Relaxed structures from a DFT study of SiF3 adsorbed on Si-terminated IrSi(011) (axes b < a < c)

They can include metastable forms and reference structures, such as a clean host or a free molecule. Learned potentials proposed many of the starting structures, and made any amorphous part.

A slab (F3Ir48Si49), relaxed in rev-vdW-DF2 with the first 48 atoms held:
100
Lattice="13.176 0 0 -5.5698 11.9409 0 0 0 22.5" pbc="T T F"
Si 6.923 2.416 6
Si -0.296 2.818 6
Si 2.237 5.401 6
Si 8.194 5.803 6
Si -2.449 8.386 6
Si 3.507 8.788 6
Si 6.04 11.371 6
Si -1.179 11.774 6
Ir 0.398 0.6 6.788
Ir 4.62 2.107 6.788
Ir 8.888 3.585 6.788
Ir -0.066 5.092 6.788
Ir 4.201 6.571 6.788
Ir 8.423 8.078 6.788
Ir -0.485 9.556 6.788
Ir 3.737 11.063 6.788
Ir 6.696 0.194 7.05
Ir 10.963 1.672 7.05
Ir 2.009 3.179 7.05
Ir 6.277 4.657 7.05
Ir -2.677 6.164 7.05
Ir 1.59 7.643 7.05
Ir 5.812 9.15 7.05
Ir -3.096 10.628 7.05
Si 2.703 0.961 7.837
Si 8.66 1.364 7.837
Si 11.193 3.947 7.837
Si 3.973 4.349 7.837
Si 6.506 6.932 7.837
Si -0.713 7.334 7.837
Si 1.82 9.917 7.837
Si 7.777 10.319 7.837
Si 12.434 0.724 8.916
Si 5.215 1.126 8.916
Si 7.747 3.709 8.916
Si 0.528 4.111 8.916
Si 3.061 6.694 8.916
Si 9.018 7.096 8.916
Si -1.625 9.68 8.916
Si 4.331 10.082 8.916
Ir 10.131 0.415 9.704
Ir 1.222 1.894 9.704
Ir 5.444 3.401 9.704
Ir 9.712 4.879 9.704
Ir 0.758 6.386 9.704
Ir 5.025 7.864 9.704
Ir -3.929 9.371 9.704
Ir 0.339 10.849 9.704
Ir 7.522 1.5 9.906
Ir 2.839 4.49 9.912
Ir 7.114 5.963 9.911
Ir -1.852 7.474 9.911
Ir 2.426 8.945 9.911
Ir 6.642 10.464 9.911
Ir -2.26 11.936 9.915
Ir -1.385 2.974 9.983
Si 9.489 2.657 10.731
Si -1.178 5.28 10.744
Si 4.82 5.637 10.745
Si 7.319 8.245 10.743
Si 2.626 11.232 10.732
Si -4.555 11.611 10.747
Si 3.515 2.277 10.752
Si 0.134 8.623 10.751
Si 0.136 2.166 11.88
Si 6.16 2.517 11.879
Si 8.62 5.16 11.873
Si 1.468 5.504 11.887
Si 3.928 8.123 11.88
Si -3.221 8.495 11.881
Si -0.769 11.111 11.885
Si 5.268 11.498 11.88
Ir 6.846 0.3 12.591
Ir 2.182 3.297 12.606
Ir 6.325 4.849 12.587
Ir -2.514 6.295 12.609
Ir 1.627 7.841 12.602
Ir 5.978 9.271 12.581
Ir -3.067 10.824 12.597
Ir 4.217 1.368 12.814
Ir 11.058 1.829 12.84
Ir 8.411 2.888 12.805
Ir -0.485 4.355 12.788
Ir 3.712 5.884 12.815
Ir 8.011 7.339 12.812
Ir -0.984 8.869 12.815
Ir 3.323 10.322 12.778
Ir 7.531 11.852 12.829
Si 1.9 1.079 13.42
Si 4.441 3.65 13.417
Si 10.344 4.109 13.417
Si -0.252 6.628 13.417
Si 5.685 7.05 13.414
Si 8.233 9.612 13.421
Si 0.991 10.031 13.421
Si 9.043 0.643 13.453
Si 11.19 1.395 15.079
F 9.658 0.662 15.409
F 12.156 0.324 15.773
F 11.162 2.604 16.129

A slab (F3Ir48Si49), relaxed in rev-vdW-DF2 with the first 48 atoms held:
100
Lattice="13.176 0 0 -5.5698 11.9409 0 0 0 22.5" pbc="T T F"
Si 6.923 2.416 6
Si -0.296 2.818 6
Si 2.237 5.401 6
Si 8.194 5.803 6
Si -2.449 8.386 6
Si 3.507 8.788 6
Si 6.04 11.371 6
Si -1.179 11.774 6
Ir 0.398 0.6 6.788
Ir 4.62 2.107 6.788
Ir 8.888 3.585 6.788
Ir -0.066 5.092 6.788
Ir 4.201 6.571 6.788
Ir 8.423 8.078 6.788
Ir -0.485 9.556 6.788
Ir 3.737 11.063 6.788
Ir 6.696 0.194 7.05
Ir 10.963 1.672 7.05
Ir 2.009 3.179 7.05
Ir 6.277 4.657 7.05
Ir -2.677 6.164 7.05
Ir 1.59 7.643 7.05
Ir 5.812 9.15 7.05
Ir -3.096 10.628 7.05
Si 2.703 0.961 7.837
Si 8.66 1.364 7.837
Si 11.193 3.947 7.837
Si 3.973 4.349 7.837
Si 6.506 6.932 7.837
Si -0.713 7.334 7.837
Si 1.82 9.917 7.837
Si 7.777 10.319 7.837
Si 12.434 0.724 8.916
Si 5.215 1.126 8.916
Si 7.747 3.709 8.916
Si 0.528 4.111 8.916
Si 3.061 6.694 8.916
Si 9.018 7.096 8.916
Si -1.625 9.68 8.916
Si 4.331 10.082 8.916
Ir 10.131 0.415 9.704
Ir 1.222 1.894 9.704
Ir 5.444 3.401 9.704
Ir 9.712 4.879 9.704
Ir 0.758 6.386 9.704
Ir 5.025 7.864 9.704
Ir -3.929 9.371 9.704
Ir 0.339 10.849 9.704
Ir 7.519 1.501 9.911
Ir -1.376 2.976 9.913
Ir 2.841 4.496 9.913
Ir 7.113 5.964 9.914
Ir -1.854 7.467 9.902
Ir 6.642 10.461 9.909
Ir -2.259 11.933 9.911
Ir 2.414 8.939 9.975
Si 3.517 2.273 10.742
Si 9.506 2.651 10.747
Si -1.172 5.259 10.732
Si 4.821 5.639 10.745
Si 7.323 8.245 10.748
Si 0.108 8.631 10.726
Si 2.625 11.245 10.745
Si -4.552 11.607 10.743
Si 0.123 2.148 11.88
Si 6.15 2.516 11.881
Si 8.601 5.136 11.883
Si 1.475 5.522 11.878
Si 3.922 8.128 11.878
Si -3.212 8.484 11.879
Si -0.752 11.121 11.874
Si 5.267 11.467 11.883
Ir 6.86 0.316 12.612
Ir 10.996 1.862 12.595
Ir 2.174 3.288 12.575
Ir 6.302 4.845 12.593
Ir -2.524 6.267 12.58
Ir 5.984 9.256 12.583
Ir -3.053 10.814 12.585
Ir 4.207 1.359 12.81
Ir 8.389 2.893 12.811
Ir -0.48 4.345 12.787
Ir 3.722 5.869 12.831
Ir 8.019 7.332 12.813
Ir -0.953 8.863 12.808
Ir 3.321 10.322 12.788
Ir 7.51 11.848 12.811
Ir 1.688 7.793 12.883
Si 9.12 0.654 13.421
Si 1.878 1.071 13.413
Si 4.429 3.631 13.426
Si 10.363 4.053 13.413
Si -0.304 6.612 13.403
Si 5.699 7.043 13.41
Si 8.238 9.614 13.415
Si 0.977 10.071 13.432
Si 2.277 7.514 15.117
F 3.71 8.1 15.567
F 2.272 6.005 15.681
F 1.254 8.28 16.101

A slab (F3Ir48Si49), relaxed in rev-vdW-DF2 with the first 48 atoms held:
100
Lattice="13.176 0 0 -5.5698 11.9409 0 0 0 22.5" pbc="T T F"
Si 6.923 2.416 6
Si -0.296 2.818 6
Si 2.237 5.401 6
Si 8.194 5.803 6
Si -2.449 8.386 6
Si 3.507 8.788 6
Si 6.04 11.371 6
Si -1.179 11.774 6
Ir 0.398 0.6 6.788
Ir 4.62 2.107 6.788
Ir 8.888 3.585 6.788
Ir -0.066 5.092 6.788
Ir 4.201 6.571 6.788
Ir 8.423 8.078 6.788
Ir -0.485 9.556 6.788
Ir 3.737 11.063 6.788
Ir 6.696 0.194 7.05
Ir 10.963 1.672 7.05
Ir 2.009 3.179 7.05
Ir 6.277 4.657 7.05
Ir -2.677 6.164 7.05
Ir 1.59 7.643 7.05
Ir 5.812 9.15 7.05
Ir -3.096 10.628 7.05
Si 2.703 0.961 7.837
Si 8.66 1.364 7.837
Si 11.193 3.947 7.837
Si 3.973 4.349 7.837
Si 6.506 6.932 7.837
Si -0.713 7.334 7.837
Si 1.82 9.917 7.837
Si 7.777 10.319 7.837
Si 12.434 0.724 8.916
Si 5.215 1.126 8.916
Si 7.747 3.709 8.916
Si 0.528 4.111 8.916
Si 3.061 6.694 8.916
Si 9.018 7.096 8.916
Si -1.625 9.68 8.916
Si 4.331 10.082 8.916
Ir 10.131 0.415 9.704
Ir 1.222 1.894 9.704
Ir 5.444 3.401 9.704
Ir 9.712 4.879 9.704
Ir 0.758 6.386 9.704
Ir 5.025 7.864 9.704
Ir -3.929 9.371 9.704
Ir 0.339 10.849 9.704
Ir 7.519 1.501 9.911
Ir -1.376 2.975 9.913
Ir 2.841 4.496 9.913
Ir 7.113 5.964 9.913
Ir -1.854 7.467 9.902
Ir 6.642 10.46 9.908
Ir -2.259 11.932 9.91
Ir 2.413 8.938 9.975
Si 3.516 2.272 10.741
Si 9.505 2.651 10.746
Si -1.172 5.259 10.731
Si 4.821 5.639 10.743
Si 7.323 8.244 10.746
Si 0.108 8.63 10.725
Si 2.624 11.244 10.743
Si -4.553 11.606 10.742
Si 0.12 2.144 11.88
Si 6.147 2.511 11.88
Si 8.598 5.132 11.882
Si 1.472 5.519 11.878
Si 3.918 8.124 11.877
Si -3.214 8.48 11.878
Si -0.755 11.116 11.873
Si 5.264 11.463 11.882
Ir 6.856 0.311 12.608
Ir 10.992 1.858 12.593
Ir 2.171 3.283 12.572
Ir 6.298 4.841 12.59
Ir -2.527 6.262 12.578
Ir 5.981 9.251 12.58
Ir -3.056 10.81 12.581
Ir 4.204 1.355 12.808
Ir 8.386 2.889 12.809
Ir -0.483 4.341 12.785
Ir 3.719 5.865 12.829
Ir 8.016 7.328 12.812
Ir -0.955 8.858 12.806
Ir 3.317 10.318 12.786
Ir 7.507 11.843 12.808
Ir 1.684 7.788 12.883
Si 9.116 0.649 13.42
Si 1.875 1.066 13.412
Si 4.425 3.626 13.424
Si 10.36 4.049 13.411
Si -0.307 6.607 13.403
Si 5.695 7.038 13.408
Si 8.235 9.609 13.413
Si 0.975 10.067 13.431
Si 2.277 7.513 15.116
F 3.71 8.098 15.565
F 2.27 6.006 15.684
F 1.255 8.284 16.099

A slab (F3Ir48Si49), relaxed in rev-vdW-DF2 with the first 48 atoms held:
100
Lattice="13.176 0 0 -5.5698 11.9409 0 0 0 22.5" pbc="T T F"
Si 6.923 2.416 6
Si -0.296 2.818 6
Si 2.237 5.401 6
Si 8.194 5.803 6
Si -2.449 8.386 6
Si 3.507 8.788 6
Si 6.04 11.371 6
Si -1.179 11.774 6
Ir 0.398 0.6 6.788
Ir 4.62 2.107 6.788
Ir 8.888 3.585 6.788
Ir -0.066 5.092 6.788
Ir 4.201 6.571 6.788
Ir 8.423 8.078 6.788
Ir -0.485 9.556 6.788
Ir 3.737 11.063 6.788
Ir 6.696 0.194 7.05
Ir 10.963 1.672 7.05
Ir 2.009 3.179 7.05
Ir 6.277 4.657 7.05
Ir -2.677 6.164 7.05
Ir 1.59 7.643 7.05
Ir 5.812 9.15 7.05
Ir -3.096 10.628 7.05
Si 2.703 0.961 7.837
Si 8.66 1.364 7.837
Si 11.193 3.947 7.837
Si 3.973 4.349 7.837
Si 6.506 6.932 7.837
Si -0.713 7.334 7.837
Si 1.82 9.917 7.837
Si 7.777 10.319 7.837
Si 12.434 0.724 8.916
Si 5.215 1.126 8.916
Si 7.747 3.709 8.916
Si 0.528 4.111 8.916
Si 3.061 6.694 8.916
Si 9.018 7.096 8.916
Si -1.625 9.68 8.916
Si 4.331 10.082 8.916
Ir 10.131 0.415 9.704
Ir 1.222 1.894 9.704
Ir 5.444 3.401 9.704
Ir 9.712 4.879 9.704
Ir 0.758 6.386 9.704
Ir 5.025 7.864 9.704
Ir -3.929 9.371 9.704
Ir 0.339 10.849 9.704
Ir 7.519 1.502 9.911
Ir -1.376 2.976 9.914
Ir 2.841 4.496 9.913
Ir 7.113 5.965 9.914
Ir -1.854 7.467 9.902
Ir 6.642 10.461 9.909
Ir -2.258 11.933 9.911
Ir 2.414 8.939 9.976
Si 3.517 2.273 10.743
Si 9.506 2.652 10.748
Si -1.171 5.26 10.732
Si 4.822 5.64 10.746
Si 7.323 8.245 10.748
Si 0.108 8.631 10.726
Si 2.625 11.245 10.745
Si -4.552 11.607 10.744
Si 0.124 2.15 11.88
Si 6.152 2.517 11.881
Si 8.602 5.138 11.883
Si 1.477 5.524 11.878
Si 3.923 8.13 11.878
Si -3.21 8.486 11.879
Si -0.751 11.122 11.874
Si 5.268 11.469 11.883
Ir 6.861 0.318 12.613
Ir 10.997 1.864 12.596
Ir 2.175 3.29 12.575
Ir 6.303 4.847 12.594
Ir -2.523 6.269 12.581
Ir 5.986 9.258 12.584
Ir -3.052 10.816 12.585
Ir 4.209 1.361 12.811
Ir 8.39 2.895 12.812
Ir -0.479 4.347 12.788
Ir 3.723 5.871 12.832
Ir 8.021 7.334 12.814
Ir -0.952 8.865 12.809
Ir 3.322 10.324 12.789
Ir 7.511 11.85 12.812
Ir 1.689 7.794 12.884
Si 9.121 0.655 13.422
Si 1.879 1.073 13.413
Si 4.43 3.632 13.426
Si 10.364 4.055 13.413
Si -0.303 6.614 13.404
Si 5.7 7.044 13.41
Si 8.239 9.615 13.415
Si 0.979 10.073 13.433
Si 2.28 7.512 15.117
F 3.71 8.104 15.568
F 2.282 6.003 15.678
F 1.254 8.272 16.103

A slab (F3Ir48Si49), relaxed in rev-vdW-DF2 with the first 48 atoms held:
100
Lattice="13.176 0 0 -5.5698 11.9409 0 0 0 22.5" pbc="T T F"
Si 6.923 2.416 6
Si -0.296 2.818 6
Si 2.237 5.401 6
Si 8.194 5.803 6
Si -2.449 8.386 6
Si 3.507 8.788 6
Si 6.04 11.371 6
Si -1.179 11.774 6
Ir 0.398 0.6 6.788
Ir 4.62 2.107 6.788
Ir 8.888 3.585 6.788
Ir -0.066 5.092 6.788
Ir 4.201 6.571 6.788
Ir 8.423 8.078 6.788
Ir -0.485 9.556 6.788
Ir 3.737 11.063 6.788
Ir 6.696 0.194 7.05
Ir 10.963 1.672 7.05
Ir 2.009 3.179 7.05
Ir 6.277 4.657 7.05
Ir -2.677 6.164 7.05
Ir 1.59 7.643 7.05
Ir 5.812 9.15 7.05
Ir -3.096 10.628 7.05
Si 2.703 0.961 7.837
Si 8.66 1.364 7.837
Si 11.193 3.947 7.837
Si 3.973 4.349 7.837
Si 6.506 6.932 7.837
Si -0.713 7.334 7.837
Si 1.82 9.917 7.837
Si 7.777 10.319 7.837
Si 12.434 0.724 8.916
Si 5.215 1.126 8.916
Si 7.747 3.709 8.916
Si 0.528 4.111 8.916
Si 3.061 6.694 8.916
Si 9.018 7.096 8.916
Si -1.625 9.68 8.916
Si 4.331 10.082 8.916
Ir 10.131 0.415 9.704
Ir 1.222 1.894 9.704
Ir 5.444 3.401 9.704
Ir 9.712 4.879 9.704
Ir 0.758 6.386 9.704
Ir 5.025 7.864 9.704
Ir -3.929 9.371 9.704
Ir 0.339 10.849 9.704
Ir 7.52 1.498 9.904
Ir 2.84 4.492 9.91
Ir 7.115 5.964 9.912
Ir -1.853 7.473 9.912
Ir 2.428 8.948 9.915
Ir 6.645 10.467 9.914
Ir -2.259 11.937 9.915
Ir 11.788 2.97 9.976
Si 9.482 2.663 10.728
Si -1.178 5.276 10.749
Si 4.822 5.637 10.747
Si 7.321 8.245 10.746
Si 2.632 11.231 10.736
Si -4.55 11.611 10.749
Si 3.52 2.276 10.752
Si 0.134 8.623 10.751
Si 0.127 2.169 11.879
Si 6.168 2.525 11.88
Si 8.629 5.162 11.876
Si 1.471 5.508 11.884
Si 3.934 8.13 11.882
Si -3.215 8.497 11.882
Si -0.764 11.117 11.884
Si 5.286 11.503 11.88
Ir 6.856 0.308 12.587
Ir 2.189 3.298 12.59
Ir 6.328 4.855 12.591
Ir -2.506 6.298 12.619
Ir 1.632 7.844 12.602
Ir 5.985 9.27 12.581
Ir -3.062 10.826 12.599
Ir 4.224 1.373 12.819
Ir 8.426 2.904 12.812
Ir -0.475 4.363 12.794
Ir 3.714 5.889 12.817
Ir 8.019 7.341 12.816
Ir -0.977 8.875 12.818
Ir 3.331 10.327 12.793
Ir 7.533 11.851 12.837
Ir 11.069 1.834 12.883
Si 9.078 0.654 13.405
Si 1.904 1.083 13.412
Si 4.443 3.655 13.418
Si 10.358 4.111 13.433
Si -0.245 6.636 13.425
Si 5.689 7.053 13.416
Si 8.24 9.613 13.429
Si 0.998 10.036 13.416
Si 11.66 1.558 15.117
F -0.08 2.138 15.565
F 11.65 0.05 15.684
F 10.641 2.331 16.1
